Relaxed structures: GaAs/In0.5Al0.5As0.3125P0.6875 on GaAs(110)

Each layer is strained to the substrate's lattice, and an alloy is one quasirandom cell.

Bulk In0.5Al0.5As0.3125P0.6875, strained in its (110) plane (8 Al, 5 As, 8 In and 11 P atoms), relaxed in r2SCAN+rVV10:
32
Lattice="7.9917 0 0 0 11.302 0 0 0 8.1788" pbc="T T T"
Al 4.035 0.041 1.048
In 7.951 0.037 1.015
As 5.995 3.986 1.006
In 4.035 5.659 1.009
P 2.107 10 1.006
As 1.99 4.11 1.116
In 7.944 5.684 1.058
P 5.881 9.887 1.119
P 4.007 1.359 3.077
Al 2.077 2.744 3.103
Al 5.915 2.779 3.139
P 7.882 7.205 3.077
In 2 8.592 3.104
Al 6.001 8.595 3.095
As 7.984 1.481 3.191
As 4.115 7.083 3.19
As 2.096 4.231 5.013
P 5.991 9.995 5.009
Al 4.029 0.039 5.087
Al 7.96 0.012 5.126
P 5.882 4.109 5.125
Al 4.07 5.614 5.134
In 7.91 5.648 5.08
P 2.004 10.108 5.127
P 7.874 1.367 7.037
P 4.01 6.978 7.039
P 4.113 1.255 7.149
In 2.026 2.705 7.116
Al 5.96 2.726 7.079
P 7.989 7.09 7.15
In 2.043 8.545 7.115
In 5.958 8.562 7.122

A superlattice of the two layers (16 Al, 42 As, 32 Ga, 16 In and 22 P atoms), relaxed in r2SCAN:
128
Lattice="7.9917 0 0 0 11.302 0 0 0 32.341" pbc="T T T"
As 5.996 4.209 0.912
Ga 4.018 5.658 0.948
Ga 4.013 0.067 0.959
Ga 7.972 0.061 0.97
As 1.997 4.292 1.039
Ga 7.972 5.666 0.967
As 2.003 9.986 1.038
As 5.987 9.954 1.055
As 4 7.095 2.943
As 0.001 1.467 2.972
As 3.996 1.473 2.968
Ga 1.997 2.878 3.016
Ga 5.996 2.876 2.966
As 7.987 7.098 2.963
Ga 1.999 8.517 2.988
Ga 5.993 8.509 3.01
Ga 0.001 0.038 4.962
Ga 3.995 0.041 4.964
As 1.998 4.288 5.005
As 5.994 4.287 4.968
Ga 0 5.7 4.975
Ga 3.996 5.698 4.96
As 1.999 9.925 4.986
As 5.993 9.931 4.996
As 3.996 1.45 6.975
As 0 1.454 6.959
Ga 1.999 2.865 6.991
Ga 5.993 2.866 6.97
As 3.997 7.111 6.962
As 7.991 7.112 6.977
Ga 1.999 8.523 6.988
Ga 5.993 8.525 6.996
Ga 3.998 0.049 8.99
Ga 7.99 0.049 8.961
As 1.999 4.283 8.984
As 5.993 4.28 8.973
Ga 3.997 5.693 8.955
Ga 7.991 5.692 8.97
As 1.997 9.937 8.985
As 5.995 9.935 8.998
As 7.991 1.47 10.948
As 3.997 1.47 10.992
Ga 1.998 2.881 10.99
Ga 5.994 2.885 10.989
As 0 7.096 10.974
As 3.996 7.104 10.952
Ga 1.997 8.512 10.975
Ga 5.995 8.512 10.994
Ga 7.991 0.036 12.921
Ga 3.997 0.041 12.983
As 2.004 4.287 13.001
As 5.988 4.292 13.008
Ga 0.001 5.708 12.992
Ga 3.995 5.704 12.953
As 1.999 9.94 12.959
As 5.993 9.938 12.989
As 7.989 1.46 14.88
As 0.003 7.184 14.949
As 3.995 7.153 14.914
As 4.002 1.381 15.028
Ga 2.016 2.816 14.963
Ga 5.978 2.814 14.969
Ga 2.016 8.574 14.986
Ga 5.978 8.565 15.02
P 2.099 9.9 16.939
As 1.992 4.058 17.046
In 4.01 5.654 17.043
P 5.89 9.821 17.042
In 7.968 11.277 17.023
As 5.993 4.021 17.084
In 7.969 5.674 17.074
Al 4.015 11.271 17.069
P 4.003 1.298 19.084
Al 2.075 2.692 19.054
P 7.885 7.175 19.098
In 2.003 8.55 19.088
Al 6.003 8.565 19.063
As 7.984 1.429 19.192
Al 5.911 2.725 19.155
As 4.118 7.057 19.228
As 2.098 4.183 20.971
P 5.991 9.957 20.99
P 5.879 4.059 21.136
In 7.909 5.597 21.083
P 2.002 10.066 21.116
Al 4.025 11.297 21.096
Al 7.961 11.274 21.134
Al 4.069 5.568 21.151
P 7.876 1.322 23.049
P 4.11 1.215 23.148
In 2.024 2.67 23.091
Al 5.961 2.679 23.085
P 4.008 6.929 23.058
In 2.04 8.499 23.104
In 5.96 8.515 23.101
P 7.988 7.04 23.151
As 5.995 3.942 25.187
In 4.034 5.617 25.213
In 7.942 5.644 25.245
P 2.105 9.951 25.177
Al 4.031 11.293 25.214
In 7.951 11.294 25.209
As 1.988 4.064 25.28
P 5.88 9.84 25.278
P 4.005 1.303 27.238
Al 2.076 2.686 27.26
Al 5.915 2.719 27.304
P 7.882 7.171 27.262
In 2.003 8.553 27.281
Al 6.004 8.564 27.262
As 7.985 1.425 27.398
As 4.121 7.047 27.396
As 2.097 4.187 29.153
In 7.912 5.59 29.245
P 5.994 9.953 29.181
Al 4.026 0 29.256
P 5.887 4.057 29.272
Al 4.072 5.56 29.334
P 2.003 10.056 29.321
Al 7.963 11.279 29.358
P 4.102 1.294 31.267
P 7.88 1.321 31.309
In 2.005 2.72 31.294
Al 5.978 2.734 31.257
P 4.01 6.886 31.279
In 2.026 8.445 31.275
In 5.975 8.467 31.252
P 7.987 6.967 31.357
